Relaxed structures: Pnma GeSe(100) on Cmc21 Si2N2O(110)

6 cells of GeSe(100) on 4 of Si2N2O(110), with [012] along [001]; the film is strained by +1.7% and −4.1% in the plane and +0.9% along its normal. The learned potential PET-MAD placed the film on the substrate, for up to three pairs of terminations. DFT then relaxed up to 6 Å on each side of the interface, with the rest of the substrate held and the rest of the film rigid, and the same atoms of each slab alone.

The strained slab of Pnma GeSe(100) alone (60 Ge and 60 Se atoms), relaxed in r2SCAN+rVV10:
120
Lattice="-9.6977 0 0 -4.8488 -10.4348 0 0 0 38.4" pbc="T T F"
Ge -11.602 -9.103 6.812
Ge -7.561 -7.364 6.813
Ge -3.52 -5.624 6.813
Ge -9.177 -3.887 6.813
Ge -5.137 -2.147 6.812
Ge -1.096 -0.407 6.812
Se -9.245 -10.131 6.973
Se -5.204 -8.392 6.973
Se -10.862 -6.653 6.973
Se -6.82 -4.915 6.973
Se -2.78 -3.174 6.973
Se -8.438 -1.436 6.974
Se -12.069 -9.265 9.294
Se -8.028 -7.524 9.295
Se -3.986 -5.785 9.295
Se -9.644 -4.047 9.295
Se -5.603 -2.307 9.295
Se -1.563 -0.567 9.294
Ge -8.768 -9.968 9.475
Ge -4.726 -8.229 9.475
Ge -10.384 -6.49 9.475
Ge -6.341 -4.751 9.475
Ge -2.302 -3.011 9.476
Ge -7.96 -1.274 9.476
Ge -10.46 -8.7 12.32
Ge -6.419 -6.961 12.32
Ge -12.076 -5.222 12.32
Ge -8.036 -3.483 12.32
Ge -3.995 -1.744 12.32
Ge -9.652 -0.005 12.32
Se -7.148 -9.403 12.567
Se -12.805 -7.663 12.567
Se -8.764 -5.924 12.567
Se -4.724 -4.185 12.567
Se -10.381 -2.446 12.567
Se -6.34 -0.707 12.567
Se -14.017 -10.274 14.831
Se -9.976 -8.535 14.831
Se -5.935 -6.796 14.831
Se -11.592 -5.057 14.831
Se -7.552 -3.318 14.831
Se -3.511 -1.579 14.831
Ge -7.627 -9.576 15.08
Ge -13.284 -7.837 15.08
Ge -9.244 -6.098 15.08
Ge -5.203 -4.359 15.08
Ge -10.86 -2.62 15.08
Ge -6.819 -0.881 15.08
Ge -11.562 -9.228 17.825
Ge -7.521 -7.488 17.825
Ge -3.481 -5.749 17.825
Ge -9.138 -4.01 17.825
Ge -5.097 -2.271 17.825
Ge -1.056 -0.532 17.825
Se -9.219 -10.26 18.071
Se -5.178 -8.521 18.071
Se -10.835 -6.782 18.071
Se -6.794 -5.043 18.071
Se -2.754 -3.303 18.071
Se -8.411 -1.564 18.071
Se -12.046 -9.391 20.334
Se -8.006 -7.652 20.334
Se -3.965 -5.912 20.334
Se -9.622 -4.173 20.334
Se -5.581 -2.434 20.334
Se -1.541 -0.695 20.334
Ge -8.734 -10.092 20.582
Ge -4.694 -8.353 20.582
Ge -10.351 -6.614 20.582
Ge -6.31 -4.875 20.582
Ge -2.269 -3.136 20.582
Ge -7.926 -1.397 20.582
Ge -10.46 -8.7 23.326
Ge -6.419 -6.961 23.326
Ge -12.076 -5.222 23.326
Ge -8.036 -3.483 23.326
Ge -3.995 -1.744 23.326
Ge -9.652 -0.005 23.326
Se -7.148 -9.403 23.574
Se -12.805 -7.663 23.574
Se -8.764 -5.924 23.574
Se -4.724 -4.185 23.574
Se -10.381 -2.446 23.574
Se -6.34 -0.707 23.574
Se -14.017 -10.274 25.838
Se -9.976 -8.535 25.838
Se -5.935 -6.796 25.838
Se -11.592 -5.057 25.838
Se -7.552 -3.318 25.838
Se -3.511 -1.579 25.838
Ge -7.627 -9.576 26.086
Ge -13.284 -7.837 26.086
Ge -9.244 -6.098 26.086
Ge -5.203 -4.359 26.086
Ge -10.86 -2.62 26.086
Ge -6.819 -0.881 26.086
Ge -11.535 -9.235 28.971
Ge -7.495 -7.496 28.971
Ge -3.454 -5.757 28.971
Ge -9.111 -4.018 28.971
Ge -5.07 -2.279 28.971
Ge -1.029 -0.54 28.971
Se -9.172 -10.266 29.144
Se -5.131 -8.527 29.144
Se -10.788 -6.788 29.144
Se -6.748 -5.049 29.144
Se -2.707 -3.31 29.144
Se -8.364 -1.57 29.144
Se -12.011 -9.396 31.455
Se -7.97 -7.656 31.455
Se -3.929 -5.917 31.455
Se -9.586 -4.178 31.455
Se -5.546 -2.439 31.455
Se -1.505 -0.7 31.455
Ge -8.717 -10.103 31.628
Ge -4.676 -8.364 31.628
Ge -10.333 -6.625 31.628
Ge -6.293 -4.885 31.628
Ge -2.252 -3.146 31.628
Ge -7.909 -1.407 31.628
